Relaxed surfaces of HoNi4Zn8 (I4/mmm)

Miller indices refer to the conventional cell with roughly a = 8.5 Å, c = 5.0 Å. A slab's termination, or an adsorbate's site, needn't be the most stable one. Unless it was free, the lattice is the bulk crystal's, which may come from another functional.

A (110) slab (2 Ho, 8 Ni and 16 Zn atoms), relaxed in RPBE with the first 13 atoms held:
26
Lattice="5.1058 0 0 2.5529 6.1184 0 0 0 26.6077" pbc="T T F"
Ho 2.553 0 10.729
Ni 1.276 3.059 10.729
Ni 3.829 3.059 10.729
Zn 5.106 1.362 12.091
Zn 2.553 4.757 12.091
Zn 2.553 2.09 12.819
Zn 5.106 4.028 12.819
Ni 1.276 0 13.788
Ni 3.829 0 13.788
Zn 5.106 2.09 14.758
Zn 2.553 4.028 14.758
Zn 2.553 1.362 15.486
Zn 5.106 4.757 15.486
Ni 1.365 0 8.073
Ni 3.741 0 8.073
Zn 2.553 2.129 8.637
Zn 5.106 3.989 8.637
Zn 5.106 1.438 9.392
Zn 2.553 4.68 9.392
Ho 0 0 16.846
Ni 1.276 3.059 16.837
Ni 3.829 3.059 16.837
Zn 2.553 1.261 18.235
Zn 5.106 4.857 18.235
Zn 5.106 2.238 18.846
Zn 2.553 3.88 18.846

A (110) slab (2 Ho, 8 Ni and 16 Zn atoms), relaxed in RPBE with the first 17 atoms held:
26
Lattice="5.1058 0 0 2.5529 6.1184 0 0 0 26.6077" pbc="T T F"
Zn 5.106 2.238 6.512
Zn 2.553 3.88 6.512
Zn 2.553 1.261 7.123
Zn 5.106 4.857 7.123
Ho 0 0 8.512
Ni 1.276 3.059 8.521
Ni 3.829 3.059 8.521
Zn 2.553 1.362 9.872
Zn 5.106 4.757 9.872
Zn 5.106 2.09 10.6
Zn 2.553 4.028 10.6
Ni 1.276 0 11.569
Ni 3.829 0 11.569
Zn 2.553 2.09 12.538
Zn 5.106 4.028 12.538
Zn 5.106 1.362 13.267
Zn 2.553 4.757 13.267
Ni 1.276 3.059 14.606
Ni 3.829 3.059 14.606
Ho 2.553 0 14.767
Zn 5.106 1.452 15.983
Zn 2.553 4.667 15.983
Zn 2.553 2.152 16.777
Zn 5.106 3.966 16.777
Ni 1.358 0 17.313
Ni 3.748 0 17.313

A (110) slab with CO added as an adsorbate (1 C, 2 Ho, 8 Ni, 1 O and 16 Zn atoms), relaxed in RPBE with the first 17 atoms held:
28
Lattice="5.1058 0 0 2.5529 6.1184 0 0 0 26.6077" pbc="T T F"
Zn 5.106 2.238 6.512
Zn 2.553 3.88 6.512
Zn 2.553 1.261 7.123
Zn 5.106 4.857 7.123
Ho 0 0 8.512
Ni 1.276 3.059 8.521
Ni 3.829 3.059 8.521
Zn 2.553 1.362 9.872
Zn 5.106 4.757 9.872
Zn 5.106 2.09 10.6
Zn 2.553 4.028 10.6
Ni 1.276 0 11.569
Ni 3.829 0 11.569
Zn 2.553 2.09 12.538
Zn 5.106 4.028 12.538
Zn 5.106 1.362 13.267
Zn 2.553 4.757 13.267
Ni 1.278 3.057 14.627
Ni 3.831 3.06 14.627
Ho 2.55 0.001 14.671
Zn 5.107 1.414 15.969
Zn 2.554 4.704 15.968
Zn 2.556 2.103 16.743
Zn 5.109 4.015 16.742
Ni 1.314 -0.001 17.511
Ni 3.8 0 17.509
C 5.096 0.003 18.904
O 0.018 0.005 20.08

A (110) slab with CO added as an adsorbate (1 C, 2 Ho, 8 Ni, 1 O and 16 Zn atoms), relaxed in RPBE with the first 17 atoms held:
28
Lattice="5.1058 0 0 2.5529 6.1184 0 0 0 26.6077" pbc="T T F"
Zn 5.106 2.238 6.512
Zn 2.553 3.88 6.512
Zn 2.553 1.261 7.123
Zn 5.106 4.857 7.123
Ho 0 0 8.512
Ni 1.276 3.059 8.521
Ni 3.829 3.059 8.521
Zn 2.553 1.362 9.872
Zn 5.106 4.757 9.872
Zn 5.106 2.09 10.6
Zn 2.553 4.028 10.6
Ni 1.276 0 11.569
Ni 3.829 0 11.569
Zn 2.553 2.09 12.538
Zn 5.106 4.028 12.538
Zn 5.106 1.362 13.267
Zn 2.553 4.757 13.267
Ni 1.277 3.059 14.633
Ni 3.829 3.06 14.633
Ho 2.552 0 14.652
Zn 5.106 1.401 16
Zn 2.553 4.718 16
Zn 2.553 2.163 16.724
Zn 5.106 3.955 16.724
Ni 1.34 0 17.503
Ni 3.767 0 17.5
C 2.561 0 18.942
O 2.547 0 20.121
